Relaxed structures: amorphous As31Ge17Se29Te23

A learned potential made each cell by melting and quenching, and DFT then relaxed it at 0 K.

A cell of the glass, with its volume free (As30Ge17Se28Te22), relaxed in r2SCAN+rVV10:
97
Lattice="14.5016 0 0 0 14.5016 0 0 0 14.5016" pbc="T T T"
Ge 14.301 14.186 0.01
As 3.525 0.022 0.351
Ge 9.989 2.505 0.408
As 12.219 3.502 0.42
As 5.481 9.572 0.495
Se 3.139 9.743 0.465
Se 8.706 12.639 0.499
Se 8.636 4.445 0.618
Se 12.699 12.524 0.626
As 14.228 10.673 0.714
As 10.842 5.54 0.906
Ge 12.428 9.033 1.13
As 6.889 14.114 1.086
As 3.349 6.505 1.199
Se 5.487 2.859 1.425
Ge 3.404 3.996 1.442
Se 13.485 6.89 1.56
Te 5.894 7.098 1.657
Se 14.413 1.222 1.814
As 8.323 10.931 2.174
Te 9.957 0.997 2.515
Te 5.74 11.03 2.638
As 0.516 10.469 3.072
As 1.772 12.584 3.094
Se 2.392 7.112 3.283
Te 11.3 9.574 3.398
Se 2.407 3.306 3.469
Ge 14.46 14.175 3.657
Te 10.149 5.108 3.803
As 11.158 2.645 4.273
Ge 5.49 7.766 4.337
Se 12.417 13.176 4.33
Te 8.621 12.325 4.381
Ge 3.148 5.255 4.587
Te 8.185 7.985 4.655
As 13.168 10.902 4.681
Se 5.478 5.312 4.922
Te 13.77 7.351 5.31
Se 2.786 12.431 5.255
Se 0.619 1.195 5.38
As 11.417 6.272 5.896
Ge 7.944 10.259 5.856
Se 9.668 1.802 5.984
Te 5.016 1.062 6.404
Se 2.002 5.367 6.682
Ge 1.582 13.964 6.677
Te 5.518 10.333 6.754
As 7.056 13.979 6.791
Te 12.645 4.197 6.878
Te 2.014 9.145 7.319
As 14.303 12.513 7.532
Ge 10.302 3.429 7.615
As 3.752 3.97 7.59
Se 8.702 5.225 7.675
Ge 14.296 7.83 7.811
Te 9.591 10.574 7.826
As 3.398 0.181 8.246
As 5.919 12.372 8.295
Se 12.836 9.489 8.74
Se 5.838 7.189 8.779
As 1.608 11.307 8.759
Te 8.467 0.013 8.989
As 13.285 14.143 9.124
Te 2.33 2.443 9.158
Se 14.442 6.092 9.428
Ge 4.824 5.155 9.494
As 8.07 11.952 9.505
Se 10.212 2.835 9.906
Ge 8.379 4.37 9.88
Se 6.278 3.262 10.049
As 0.149 10.02 10.247
Te 11.545 12.558 10.303
As 9.294 7.808 10.358
Ge 1.614 7.539 10.563
Ge 5.673 8.457 10.814
Te 4.462 10.71 10.845
As 0.33 13.744 11.059
Se 3.384 5.523 11.418
Se 7.814 9.314 11.474
Se 8.503 5.905 11.662
Te 11.445 8.641 11.7
As 13.533 11.673 11.767
Te 6.172 13.751 11.82
Se 13.639 0.803 12.506
Ge 2.86 9.169 12.545
As 4.604 7.223 12.636
Te 11.926 5.131 12.847
As 3.719 1.491 12.862
Se 0.531 7.813 12.913
Se 9.485 1.274 12.955
Ge 7.182 0.933 13.503
As 5.686 2.923 13.514
Te 1.971 3.152 13.92
As 14.277 5.853 14.014
Se 1.813 13.023 13.989
Te 10.252 9.023 14.194
As 5.269 12.847 14.174

A cell of the glass, with its volume free (As32Ge17Se30Te24), relaxed in r2SCAN+rVV10:
103
Lattice="14.5216 0 0 0 14.5216 0 0 0 14.5216" pbc="T T T"
As 10.52 1.449 0.025
As 13.916 0.131 0.167
Te 0.805 4.759 0.572
As 9.587 3.727 0.66
Se 8.108 10.372 0.919
As 13.743 6.944 1.186
Se 4.531 12.231 1.546
As 3.235 5.05 1.609
Ge 1.045 8.639 1.59
Te 12.06 12.255 1.558
Te 8.092 14.128 1.846
Se 4.911 8.456 2.039
Te 8.009 6.314 2.057
Ge 2.555 1.114 2.219
Se 11.388 4.383 2.192
Ge 10.052 10.748 2.285
Ge 6.803 11.86 2.274
Te 11.605 8.638 2.626
Ge 2.887 7.325 2.663
Se 0.212 3.499 2.767
As 4.401 14.116 3.044
Ge 10.353 6.38 3.105
As 2.558 3.367 3.367
Te 0.366 10.26 3.528
Se 0.827 0.176 3.62
Se 5.997 2.695 3.694
Ge 6.42 7.598 3.667
Ge 7.711 1.038 3.956
As 9.579 12.131 4.311
Se 9.703 2.259 4.466
Se 13.809 6.589 4.582
As 2.57 13.312 4.605
As 7.183 11.455 4.692
As 7.365 4.361 4.836
As 5.319 5.828 5.083
As 7.776 9.089 5.061
As 2.649 7.423 5.157
Se 10.035 6.004 5.434
As 0.449 8.53 5.483
Te 3.669 9.775 5.583
Se 10.897 10.673 5.743
Se 13.089 2.965 5.816
Se 11.635 14.361 5.917
Se 7.562 14.478 6.073
Te 3.8 0.369 6.33
Ge 12.154 6.634 6.312
Ge 5.907 8.947 6.657
As 9.051 1.789 6.768
Te 2.238 3.123 6.772
Te 0.188 11.9 6.823
Ge 12.189 12.305 6.967
Se 7.467 3.586 7.124
As 13.354 1.001 7.165
Se 5.735 6.652 7.307
Ge 12.951 4.646 7.482
Te 0.959 5.496 7.915
As 11.876 8.534 7.89
As 2.091 0.224 8.434
Te 9.488 7.523 8.425
Te 6.019 10.756 8.475
Se 4.105 3.242 8.584
As 8.672 10.914 8.742
Se 11.431 3.851 9.102
As 12.077 1.562 9.31
Te 11.554 12.455 9.544
As 9.035 13.288 9.492
Te 5.949 14.515 9.527
Te 1.929 12.367 9.558
As 12.925 7.496 9.948
As 3.69 1.301 10.038
Se 3.1 8.784 10.096
As 1.825 5.244 10.44
Te 14.432 1.774 10.595
Te 6.35 3.757 10.571
Se 13.737 9.679 10.627
Se 6.396 7.158 10.782
Ge 10.563 7.35 10.81
As 8.248 10.246 11.118
As 1.492 7.546 11.489
Ge 6.987 1.37 11.559
Te 14.225 4.306 11.611
As 9.374 5.358 11.685
As 5.414 11.763 11.656
Ge 4.597 8.272 11.845
As 9.035 12.491 11.894
Te 9.641 1.417 11.955
Se 10.248 9.291 12.129
Te 3.114 12.913 12.09
As 4.735 3.688 12.627
Se 13.635 13.37 12.713
As 7.733 6.912 12.767
Se 3.254 6.674 13.017
Se 6.95 13.071 13.004
Ge 13.566 9.806 13.143
Se 5.295 9.964 13.336
Se 5.555 1.534 13.448
Se 13.335 7.366 13.397
Ge 11.857 11.788 13.46
Se 10.69 5.275 13.7
Se 12.72 2.189 14.069
Te 1.514 10.223 14.104
Te 1.824 1.146 14.234
Te 6.231 5.226 14.166

A cell of the glass, with its volume free (As30Ge17Se28Te22), relaxed in r2SCAN+rVV10:
97
Lattice="14.4806 0 0 0 14.4806 0 0 0 14.4806" pbc="T T T"
Ge 4.363 12.236 0.099
Te 11.848 6.064 0.17
As 6.216 9.194 0.363
As 14.166 4.89 0.573
Se 8.219 6.174 0.676
Ge 13.818 9.077 0.682
As 8.222 2.479 0.879
As 2.887 14.008 0.914
As 5.845 2.639 1.406
Te 1.047 7.033 1.376
Te 4.136 10.127 1.657
Te 0.086 1.415 1.832
Se 10.976 0.735 2.069
As 6.798 7.512 2.103
As 8.556 0.492 2.293
Ge 8.718 4.45 2.283
Te 10.526 9.878 2.3
Te 4.55 6.136 2.385
Te 0.678 10.75 2.446
As 13.115 12.384 2.396
Te 4.603 0.425 2.789
As 14.025 3.763 2.914
Se 10.955 4.464 3.04
Se 1.874 4.184 3.371
As 5.377 3.929 3.539
As 13.676 14.38 3.785
Ge 10.899 2.249 3.989
As 1.641 6.495 3.977
As 11.097 7.938 3.977
Ge 5.513 9.079 4.15
Se 6.952 11.1 4.063
As 11.543 11.505 4.123
Te 3.384 12.682 4.274
As 7.56 4.599 4.471
Te 8.434 1.593 4.692
As 12.828 9.506 4.94
As 7.144 7.185 5.014
Se 14.055 6.283 5.22
Ge 1.123 13.77 5.187
Ge 9.23 8.415 5.533
As 8.668 10.848 5.703
Te 12.557 2.44 5.848
Se 4.193 9.513 6.19
Se 1.446 1.289 6.414
As 5.08 12.774 6.445
Se 0.149 12.019 6.517
Te 5.591 0.933 6.647
Te 3.313 5.12 6.694
Te 10.436 5.218 6.754
Ge 0.85 5.863 7.237
As 6.936 6.786 7.444
Te 11.905 9.788 7.398
Ge 5.982 9.036 7.691
Ge 3.293 0.731 7.803
As 9.332 7.465 7.794
Se 7.571 10.807 7.871
Se 14.138 4.084 8.261
Se 3.509 12.89 8.309
Ge 12.19 5.447 8.64
Se 0.881 7.845 8.559
As 0.076 13.175 8.657
Se 6.323 3.597 8.848
Ge 12.969 7.835 8.773
Ge 3.981 4.049 8.974
Se 9.606 0.992 9.272
Se 12.241 12.964 9.313
As 11.928 0.857 9.711
Se 2.841 2.094 9.716
Te 4.525 9.329 9.79
Te 1.021 11.105 9.999
As 9.156 13.532 10.628
As 11.279 4.568 10.746
Se 6.779 13.796 10.662
Se 3.92 5.58 10.798
Ge 6.193 4.881 10.871
Se 7.758 6.703 10.863
Te 11.915 8.633 11.038
As 13.412 3.405 11.298
Ge 6.295 8.509 11.44
Se 0.132 5.482 11.835
Se 7.905 10.199 11.911
Te 1.232 0.359 12.126
Ge 12.397 6.305 12.101
As 14.003 10.977 12.094
Se 4.082 11.69 12.246
Ge 6.414 12.072 12.244
As 12.067 0.385 12.267
Se 6.543 3.204 12.491
Se 9.751 0.009 12.785
Te 1.041 9.031 12.986
As 3.565 0.822 13.334
Se 12.218 2.6 13.294
Se 4.979 7.837 13.304
Te 2.76 3.237 13.87
Te 0.555 12.806 13.855
As 5.167 4.31 14.178
Se 6.685 12.87 14.476

A cell of the glass, with its volume free (As32Ge17Se30Te24), relaxed in r2SCAN+rVV10:
103
Lattice="14.6504 0 0 0 14.6504 0 0 0 14.6504" pbc="T T T"
As 6.506 10.64 0.109
Se 1.568 4.269 0.198
Se 10.7 2.94 0.517
As 12.101 13.912 0.597
Se 2.935 12.865 0.739
As 14.605 13.413 0.702
Te 6.616 14.547 0.793
Se 8.517 11.489 1.082
As 13.002 3.369 1.273
Ge 5.224 12.353 1.346
As 12.596 5.798 1.501
As 6.316 8.583 1.506
Se 8.619 5.975 1.789
Se 1.015 7.878 1.785
Se 0.673 0.832 2.106
Se 11.599 8.729 2.142
Ge 12.15 11.008 2.184
Te 3.962 9.275 2.42
Se 14.452 11.723 2.406
Ge 9.678 3.923 2.45
Se 7.86 2.522 3.066
As 14.457 6.27 3.088
As 2.593 3.244 3.317
Ge 8.573 11.566 3.489
As 5.273 11.403 3.65
Te 12.502 0.879 3.66
Te 4.425 1.383 3.773
Se 10.871 12.181 3.817
Ge 12.784 7.908 4.116
As 11.465 4.116 4.195
Se 3.509 5.304 4.22
Se 8.034 9.334 4.289
As 0.352 0.598 4.473
As 3.21 12.401 4.53
Te 7.347 13.388 4.711
Se 1.063 2.851 5.137
Te 2.049 10.09 5.073
Se 10.54 0.652 5.268
Ge 8.087 3.194 5.349
As 7.151 5.455 5.341
Te 10.924 6.428 5.302
As 13.41 11.835 5.766
Ge 4.944 4.507 5.935
As 12.446 9.538 6.005
As 10.402 2.938 6.086
As 4.619 2.083 6.276
Se 5.148 8.025 6.494
Ge 7.036 9.51 6.453
Se 6.912 1.706 6.822
Te 4.183 13.161 6.851
As 0.826 11.276 7.052
Te 1.045 7.307 7.536
Te 13.268 3.884 7.614
Ge 7.748 6.169 7.653
As 14.152 9.353 7.823
Te 11.788 12.272 7.832
Te 6.236 11.603 7.926
Te 8.79 8.536 8.116
As 12.072 0.221 8.228
Te 1.178 0.328 8.151
Se 4.196 5.073 8.199
As 5.606 6.954 8.639
Se 9.017 4.593 8.953
Ge 11.395 5.002 9.124
Se 12.158 7.254 9.328
As 4.275 9.934 9.478
As 14.402 6.371 9.653
Se 2.615 11.657 9.819
As 13.912 0.282 9.915
Se 4.813 1.177 9.902
Ge 13.806 2.76 9.908
Se 10.415 0.035 9.956
Ge 2.433 1.327 10.225
Ge 6.2 3.414 10.282
Te 1.503 3.714 10.673
Te 13.516 11.614 10.824
Te 11.785 3.665 11.332
Te 0.159 8.38 11.381
Se 5.266 9.68 11.512
Te 9.284 11.498 11.508
Ge 11.389 13.073 11.511
Ge 3.226 12.424 11.967
Se 5.607 12.751 11.999
Te 7.765 1.783 12.147
Se 4.84 4.23 12.198
Te 10.458 9.12 12.152
Ge 5.458 0.456 12.252
Te 1.886 0.014 12.39
As 7.129 7.118 12.391
Se 8.626 5.175 12.636
Se 2.249 7.578 12.646
Se 11.826 0.203 13.065
Te 14.589 11.065 13.478
As 14.108 3.787 13.697
As 13.316 6.189 13.8
As 6.318 3.277 13.866
As 8.662 8.401 13.917
As 2.616 10.976 13.876
Te 5.296 6.952 14.302
As 4.698 1.378 14.417
As 9.87 6.249 14.422
Ge 0.994 6.555 14.431
Se 11.496 11.671 14.647

A cell of the glass, with its volume free (As30Ge17Se28Te22), relaxed in r2SCAN+rVV10:
97
Lattice="14.3029 0 0 0 14.3029 0 0 0 14.3029" pbc="T T T"
Ge 6.923 9.065 0.111
Se 11.594 4.348 0.265
Te 8.071 14.081 0.315
As 4.505 9.547 0.519
Ge 9.772 11.203 0.55
As 10.392 8.858 0.585
As 12.575 14.13 0.766
Ge 3.967 6.051 1.133
As 9.185 1.876 1.387
Se 4.405 3.778 1.565
As 4.734 11.487 2.048
As 8.481 8.505 2.09
As 12.922 6.91 2.228
Se 12.124 9.149 2.223
Te 5.253 0.53 2.418
Se 11.085 0.757 2.445
Ge 10.974 5.37 2.398
Se 8.679 6.081 2.364
Se 2.007 6.511 2.393
Se 5.487 7.342 2.479
Se 2.394 11.944 2.465
Te 8.617 12.048 2.798
Te 13.793 2.992 3.211
Ge 7.533 1.631 3.267
As 1.523 9.885 3.384
Te 13.288 12.651 3.911
Ge 3.648 7.195 4.012
As 11.399 3.573 4.127
Se 7.241 3.756 4.311
Te 3.52 1.528 4.376
Te 5.427 10.558 4.404
As 0.363 4.927 4.813
Te 9.162 10.199 4.817
As 3.249 9.377 5.106
As 0.282 10.89 5.334
Te 8.232 0.238 5.374
As 0.098 0.128 5.516
As 2.491 13.622 5.476
Se 4.232 5.541 5.614
Se 13.124 8.991 5.633
As 12.447 4.936 5.982
Ge 7.753 2.605 6.312
As 10.57 11.77 6.388
As 1.286 3.503 6.648
Se 1.562 7.623 7.035
Se 10.382 7.602 7.025
As 13.24 2.829 7.112
Ge 11.586 9.699 7.334
Se 9.767 3.347 7.365
As 3.928 7.174 7.408
Se 5.833 2.835 7.725
As 5.017 12.98 7.818
Te 13.421 13.626 7.887
Te 2.8 0.046 7.987
Ge 1.308 5.492 8.108
Se 7.229 6.152 8.084
As 7.822 9.878 8.363
Ge 9.166 11.996 8.439
Se 4.067 10.833 8.473
As 7.917 14.202 8.71
Ge 9.263 6.966 9.044
As 0.37 11.536 8.972
Se 3.438 5.617 9.203
Se 13.657 5.795 9.394
As 13.006 3.484 9.522
As 6.568 4.268 9.506
Ge 12.464 10.458 9.54
Ge 8.905 3.453 9.584
Te 5.88 10.111 10.077
As 5.95 13.488 10.109
Se 10.796 12.105 10.188
Te 0.949 2.35 10.304
Se 8.967 8.953 10.275
Te 4.49 1.409 10.531
Te 9.493 1.058 10.572
Se 1.863 8.993 10.682
Te 10.221 5.335 10.828
Se 0.797 12.688 11.063
Te 12.105 8.743 11.501
Se 3.616 4.591 12.226
Ge 1.931 10.892 12.16
Ge 7.288 0.876 12.314
Ge 0.245 8.355 12.317
Te 12.522 1.179 12.81
Te 6.593 7.006 12.813
As 0.461 2.615 12.912
Te 4.298 11.518 12.986
As 4.384 0.843 13.14
Te 7.447 3.423 13.129
As 3.962 6.804 13.094
Se 0.477 6.16 13.236
Se 7.981 10.931 13.235
Ge 4.909 3.186 13.654
Se 11.516 12.397 13.726
Te 1.861 0.555 13.798
Se 0.74 9.972 14.003
As 12.534 6.51 14.112

A cell of the glass, with its volume free (As32Ge17Se30Te24), relaxed in r2SCAN+rVV10:
103
Lattice="14.6951 0 0 0 14.6951 0 0 0 14.6951" pbc="T T T"
Te 5.487 5.531 0.125
As 0.89 7.295 0.209
Se 8.103 2.852 0.297
Te 11.855 7.269 0.3
Ge 1.134 4.95 0.95
Se 9.308 13.863 0.973
Te 2.556 1.129 1.091
Te 7.583 10.072 1.064
As 1.983 12.449 1.123
Se 5.523 13.663 1.416
Se 13.73 3.918 1.506
Te 2.885 8.273 1.613
Ge 8.762 1.262 1.948
As 7.101 4.418 1.895
Ge 7.566 12.529 1.925
Se 8.922 5.976 1.976
As 13.871 7.544 1.995
As 4.216 11.768 2.04
Se 13.802 9.943 2.06
Ge 1.426 10.341 2.29
Te 4.195 2.831 2.497
Se 10.663 2.335 2.879
As 2.51 4.749 3.056
Ge 1.416 0.761 3.379
Se 10.394 9.76 3.393
Se 14.127 14.236 3.579
Se 7.108 1.01 3.657
Se 6.747 8.55 4.232
Ge 8.751 6.817 4.27
Se 7.693 12.473 4.352
Te 0.827 3.183 4.469
As 3.865 12.059 4.49
Se 1.959 10.64 4.633
Ge 8.466 10.266 4.69
As 10.633 0.918 4.83
As 2.724 14.257 5.104
Te 11.493 6.435 5.425
As 8.477 1.903 5.494
Se 7.308 5.209 5.51
Ge 11.221 9.035 5.545
Se 3.802 6.862 5.571
As 0.42 13.466 5.781
Se 13.349 9.983 6.059
Ge 6.083 7.12 6.153
As 4.71 2.58 6.256
Te 14.165 6.231 6.342
Te 11.657 2.711 6.436
As 2.451 3.617 6.631
Se 11.586 13.113 6.818
Se 9.334 9.813 6.852
As 14.663 0.947 6.969
Te 7.888 14.671 7.23
As 3.944 0.373 7.261
As 2.583 7.046 7.617
Se 2.319 9.464 7.829
Ge 12.838 11.372 7.905
As 2.011 1.707 8.129
Se 5.537 3.902 8.113
Se 6.408 7.966 8.338
Ge 10.185 14.268 8.432
Te 14.075 4.443 8.455
Te 0.472 12.246 8.749
As 9.135 3.103 8.769
Te 5.736 11.732 8.904
As 13.717 14.496 8.989
As 11.224 1.74 9.089
Te 10.314 5.423 9.283
Ge 4.33 7.347 9.377
Se 11.576 10.19 9.52
As 14.149 8.118 9.745
Te 5.747 0.295 9.876
As 4.095 3.698 10.091
Ge 3.032 9.31 10.132
As 0.652 6.008 10.225
As 7.887 11.114 10.385
As 9.318 13.313 10.57
Se 0.14 0.97 10.749
As 8.137 5.771 10.755
As 8.321 3.342 11.139
Se 4.667 5.769 11.144
Te 3.98 11.543 11.071
Ge 6.012 2.561 11.16
As 12.295 7.486 11.327
Ge 11.155 11.818 11.271
Te 0.934 9.153 11.657
Te 3.803 14.669 11.923
Te 10.79 1 11.997
Se 13.323 12.424 12.065
Ge 13.164 0.082 12.235
Te 12.415 3.884 12.193
As 13.975 5.989 12.337
Se 6.07 8.579 12.538
Se 7.342 12.191 12.46
Te 9.235 6.171 13.114
Te 10.216 10.283 13.125
As 12.564 9.076 13.229
Te 5.593 1.436 13.489
Se 1.562 3.769 13.595
Se 1.884 11.75 13.608
As 5.879 10.68 13.72
Ge 14.016 2.936 14.027
As 7.259 7.417 14.308
Se 13.933 0.598 14.435
